Relaxed structures: P-62m TaN(10-11) on Cmcm Ca3VN3(100)

2 cells of TaN(10-11) on 1 of Ca3VN3(100), with [1-210] along [001]; the film is strained by −2.8% and −3.6% in the plane and +2.3% along its normal. The learned potential PET-MAD placed the film on the substrate, for up to three pairs of terminations. DFT then relaxed up to 6 Å on each side of the interface, with the rest of the substrate held and the rest of the film rigid, and the same atoms of each slab alone.

The interface (36 Ca, 66 N, 30 Ta and 12 V atoms), relaxed in r2SCAN+rVV10:
144
Lattice="5.0464 0 0 0 10.3174 0 0 0 51.2" pbc="T T F"
Ca 3.779 1.052 6.704
Ca 1.253 9.262 6.707
N 1.248 1.168 6.99
N 3.774 9.152 6.996
V 1.262 2.07 8.522
V 3.784 8.243 8.523
N 1.251 3.869 8.613
Ca 3.778 4.103 8.62
Ca 1.256 6.209 8.611
N 3.774 6.444 8.607
N 1.257 1.303 10.166
N 3.781 9.006 10.169
Ca 3.783 1.162 10.328
Ca 1.259 9.144 10.329
Ca 1.256 3.953 10.975
Ca 3.779 6.368 10.974
N 3.777 3.891 11.121
N 1.251 6.432 11.118
Ca 1.262 1.119 12.745
N 3.785 1.311 12.745
V 3.785 3.124 12.745
V 1.262 7.194 12.745
N 1.262 9.007 12.745
Ca 3.785 9.199 12.745
N 3.785 3.875 14.389
N 1.262 6.442 14.389
Ca 1.262 3.966 14.561
Ca 3.785 6.351 14.561
Ca 3.785 1.192 15.178
Ca 1.262 9.125 15.178
N 1.262 1.284 15.35
N 3.785 9.034 15.35
V 1.262 2.035 16.993
N 1.262 3.848 16.993
Ca 3.785 4.04 16.993
Ca 1.262 6.277 16.993
N 3.785 6.47 16.993
V 3.785 8.282 16.993
N 1.262 1.284 18.636
N 3.785 9.034 18.636
Ca 3.785 1.192 18.809
Ca 1.262 9.125 18.809
Ca 1.262 3.966 19.425
Ca 3.785 6.351 19.425
N 3.785 3.875 19.598
N 1.262 6.442 19.598
Ca 1.262 1.119 21.241
N 3.785 1.311 21.241
V 3.785 3.124 21.241
V 1.262 7.194 21.241
N 1.262 9.007 21.241
Ca 3.785 9.199 21.241
N 3.785 3.875 22.884
N 1.262 6.442 22.884
Ca 1.262 3.966 23.056
Ca 3.785 6.351 23.056
Ca 3.785 1.192 23.673
Ca 1.262 9.125 23.673
N 1.262 1.284 23.845
N 3.785 9.034 23.845
V 1.262 2.035 25.489
N 1.262 3.848 25.489
Ca 3.785 4.04 25.489
Ca 1.262 6.277 25.489
N 3.785 6.47 25.489
V 3.785 8.282 25.489
N 1.265 1.301 27.15
N 3.768 9.034 27.082
Ca 3.784 1.104 27.394
Ca 1.249 9.135 27.362
Ca 1.278 3.944 27.905
Ca 3.795 6.504 27.876
N 1.269 6.525 28.075
N 3.801 3.877 28.175
V 1.291 7.22 29.712
Ca 1.251 0.998 29.809
N 3.796 1.294 29.85
V 3.836 3.1 29.787
N 1.176 8.989 29.8
Ca 3.697 9.335 30.592
Ca 3.887 6.292 31.117
N 1.302 6.159 31.233
Ca 1.424 3.886 31.321
N 3.862 4.096 31.313
N 2.697 8.005 32.733
N 0.194 2.61 32.8
Ta 1.544 6.364 33.209
Ta 4.162 1.119 33.373
Ta 4.1 4.189 33.478
N 2.104 4.324 33.647
N 4.715 9.456 33.639
Ta 1.659 9.394 33.69
Ta 1.662 2.334 34.142
Ta 4.143 7.505 34.097
N 0.023 5.623 34.634
N 2.626 0.522 34.74
N 0.112 1.303 35.214
N 2.608 6.482 35.191
Ta 1.609 4.735 35.731
Ta 4.161 9.871 35.778
Ta 4.152 2.738 36.19
N 2.158 2.76 36.209
Ta 1.625 7.902 36.179
N 4.677 7.894 36.197
Ta 1.631 0.773 36.603
Ta 4.134 5.927 36.568
N 0.088 4.177 37.162
N 2.625 9.338 37.177
N 2.616 4.965 37.681
N 0.101 10.113 37.693
Ta 1.622 3.214 38.251
Ta 4.148 8.358 38.259
N 2.15 1.233 38.67
Ta 4.148 1.234 38.673
Ta 1.625 6.393 38.673
N 4.673 6.392 38.67
Ta 4.153 4.418 39.082
Ta 1.63 9.577 39.082
N 0.094 2.661 39.659
N 2.617 7.819 39.659
N 2.618 3.446 40.177
N 0.095 8.605 40.177
Ta 1.625 1.691 40.758
Ta 4.148 6.85 40.758
Ta 1.623 4.858 41.184
N 4.679 4.884 41.172
N 2.156 10.043 41.172
Ta 4.146 10.017 41.184
Ta 4.153 2.916 41.572
Ta 1.63 8.075 41.572
N 0.087 1.158 42.151
N 2.611 6.317 42.151
N 2.606 1.963 42.648
N 0.083 7.122 42.648
Ta 1.64 0.115 43.272
Ta 4.163 5.274 43.272
Ta 1.642 3.44 43.673
Ta 4.165 8.598 43.673
N 4.703 3.33 43.763
N 2.18 8.489 43.763
Ta 4.169 1.355 43.959
Ta 1.646 6.514 43.959
N 2.567 4.898 44.594
N 0.044 10.057 44.594

The strained slab of P-62m TaN(10-11) alone (30 N and 30 Ta atoms), relaxed in r2SCAN+rVV10:
60
Lattice="5.0464 0 0 0 10.3174 0 0 0 25.6" pbc="T T F"
N 0.073 2.706 6.895
N 2.596 7.865 6.895
Ta 4.191 1.097 7.484
Ta 1.667 6.256 7.484
Ta 4.182 4.169 7.833
N 2.192 4.252 7.78
Ta 1.659 9.328 7.833
N 4.715 9.411 7.779
Ta 1.659 2.297 8.182
Ta 4.183 7.456 8.182
N 2.629 0.474 8.843
N 0.106 5.632 8.843
N 0.117 1.281 9.316
N 2.64 6.44 9.316
Ta 1.643 4.675 9.889
Ta 4.166 9.834 9.889
N 2.164 2.704 10.306
Ta 4.16 2.707 10.304
Ta 1.637 7.865 10.304
N 4.687 7.863 10.306
Ta 1.64 0.741 10.714
Ta 4.163 5.9 10.714
N 0.109 4.143 11.297
N 2.632 9.302 11.297
N 2.636 4.921 11.81
N 0.113 10.08 11.81
Ta 1.636 3.166 12.379
Ta 4.16 8.324 12.379
N 2.163 1.194 12.795
Ta 4.161 1.195 12.798
Ta 1.638 6.354 12.798
N 4.686 6.353 12.795
Ta 4.166 4.379 13.208
Ta 1.643 9.538 13.208
N 0.106 2.621 13.784
N 2.63 7.78 13.784
N 2.631 3.407 14.303
N 0.108 8.566 14.303
Ta 1.638 1.651 14.883
Ta 4.161 6.81 14.883
Ta 1.635 4.819 15.31
N 4.692 4.845 15.298
N 2.168 10.004 15.298
Ta 4.159 9.978 15.31
Ta 4.166 2.877 15.697
Ta 1.643 8.035 15.697
N 0.1 1.119 16.276
N 2.624 6.277 16.276
N 2.619 1.924 16.774
N 0.096 7.083 16.774
Ta 1.653 0.076 17.397
Ta 4.176 5.235 17.397
Ta 1.655 3.4 17.799
Ta 4.178 8.559 17.799
N 4.716 3.291 17.888
N 2.193 8.45 17.888
Ta 4.182 1.316 18.084
Ta 1.659 6.475 18.084
N 2.58 4.859 18.72
N 0.057 10.017 18.72
